Relaxed structures: Re(0001) on Nb2O5(110) (B-type pentoxide structure)

The metal film is strained to fit the substrate, and the learned potential PET-MAD placed it. DFT then relaxed the substrate's upper half and the film's two nearest planes, with the rest of the film rigid.

The substrate's slab alone (24 Nb and 60 O atoms), relaxed in r2SCAN+rVV10:
84
Lattice="5.5486 0 0 0.5685 19.8921 0 0 0 27.9611" pbc="T T F"
O 5.2 4.59 5.5
O 3.54 11.22 5.5
O 1.88 17.851 5.5
O 0.238 0.98 5.635
O 4.127 7.611 5.635
O 2.467 14.241 5.635
Nb 0.198 2.82 6.123
Nb 4.086 9.451 6.123
Nb 2.426 16.082 6.123
O 2.701 0.565 6.574
O 1.041 7.196 6.574
O 4.93 13.827 6.574
O 1.877 3.055 6.653
Nb 4.892 6.073 6.728
O 5.766 9.686 6.653
Nb 3.232 12.704 6.728
O 4.106 16.317 6.653
Nb 1.572 19.334 6.728
O 4.564 2.692 7.504
O 2.904 9.323 7.504
O 1.244 15.953 7.504
O 3.436 5.454 7.614
O 1.776 12.084 7.614
O 5.664 18.715 7.614
Nb 2.927 1.779 7.975
Nb 1.267 8.409 7.975
Nb 5.156 15.04 7.975
O 0.596 5.135 8.111
O 4.485 11.765 8.111
O 2.825 18.396 8.111
O 1.062 0.92 8.455
O 4.951 7.551 8.455
O 3.291 14.182 8.455
O 3.86 0.566 9.093
O 2.2 7.197 9.093
O 0.54 13.828 9.093
O 2.501 3.235 9.247
Nb 2.033 5.09 9.238
O 0.841 9.866 9.247
Nb 0.373 11.721 9.238
O 4.73 16.496 9.247
Nb 4.261 18.351 9.238
Nb 0.161 1.072 10.203
O 5.341 2.877 10.216
O 3.902 5.55 10.235
Nb 4.05 7.702 10.203
O 3.681 9.507 10.216
O 2.241 12.181 10.235
Nb 2.39 14.333 10.203
O 2.021 16.138 10.216
O 0.582 18.812 10.235
O 1.152 5.213 10.954
O 5.041 11.844 10.954
O 3.381 18.474 10.954
O 1.628 0.997 11.316
O 5.516 7.627 11.316
O 3.856 14.258 11.316
Nb 4.833 4.403 11.419
Nb 3.173 11.034 11.419
Nb 1.513 17.665 11.419
O 4.346 0.672 11.787
O 2.686 7.303 11.787
O 1.026 13.933 11.787
O 3.212 3.457 11.886
O 1.552 10.088 11.886
O 5.441 16.718 11.886
Nb 2.87 0.073 12.669
Nb 1.21 6.704 12.669
Nb 5.098 13.335 12.669
O 0.334 3.102 12.764
O 5.038 5.585 12.83
O 4.223 9.732 12.764
O 3.378 12.216 12.83
O 2.563 16.363 12.764
O 1.718 18.847 12.83
Nb 2.019 3.324 13.265
Nb 0.359 9.955 13.265
Nb 4.247 16.586 13.265
O 1.968 5.167 13.756
O 5.856 11.798 13.756
O 4.196 18.429 13.756
O 2.572 1.555 13.894
O 0.912 8.185 13.894
O 4.8 14.816 13.894

The strained film alone (64 Re atoms), relaxed in r2SCAN+rVV10:
64
Lattice="5.5486 0 0 0.5685 19.8921 0 0 0 27.9611" pbc="T T F"
Re 1.039 1.364 16.005
Re 3.813 1.364 16.005
Re 2.497 3.85 16.005
Re 5.271 3.85 16.005
Re 1.181 6.337 16.005
Re 3.955 6.337 16.005
Re 2.639 8.823 16.005
Re 5.414 8.823 16.005
Re 1.323 11.31 16.005
Re 4.097 11.31 16.005
Re 2.781 13.796 16.005
Re 5.556 13.796 16.005
Re 1.465 16.283 16.005
Re 4.239 16.283 16.005
Re 2.923 18.769 16.005
Re 5.698 18.769 16.005
Re 2.451 2.197 18.056
Re 5.225 2.197 18.056
Re 1.135 4.683 18.056
Re 3.909 4.683 18.056
Re 2.593 7.17 18.056
Re 5.368 7.17 18.056
Re 1.277 9.657 18.056
Re 4.052 9.657 18.056
Re 2.735 12.143 18.056
Re 5.51 12.143 18.056
Re 1.419 14.63 18.056
Re 4.194 14.63 18.056
Re 2.878 17.116 18.056
Re 5.652 17.116 18.056
Re 1.561 19.602 18.056
Re 4.336 19.602 18.056
Re 1.068 1.335 20.304
Re 3.842 1.335 20.304
Re 2.526 3.822 20.304
Re 5.3 3.822 20.304
Re 1.21 6.308 20.304
Re 3.984 6.308 20.304
Re 2.668 8.795 20.304
Re 5.442 8.795 20.304
Re 1.352 11.281 20.304
Re 4.126 11.281 20.304
Re 2.81 13.768 20.304
Re 5.584 13.768 20.304
Re 1.494 16.254 20.304
Re 4.268 16.254 20.304
Re 2.952 18.741 20.304
Re 5.726 18.741 20.304
Re 2.479 2.164 22.529
Re 5.253 2.164 22.529
Re 1.162 4.651 22.529
Re 3.937 4.651 22.529
Re 2.621 7.137 22.529
Re 5.395 7.137 22.529
Re 1.305 9.624 22.529
Re 4.079 9.624 22.529
Re 2.763 12.11 22.529
Re 5.537 12.11 22.529
Re 1.447 14.597 22.529
Re 4.221 14.597 22.529
Re 2.905 17.083 22.529
Re 5.679 17.083 22.529
Re 1.589 19.57 22.529
Re 4.363 19.57 22.529
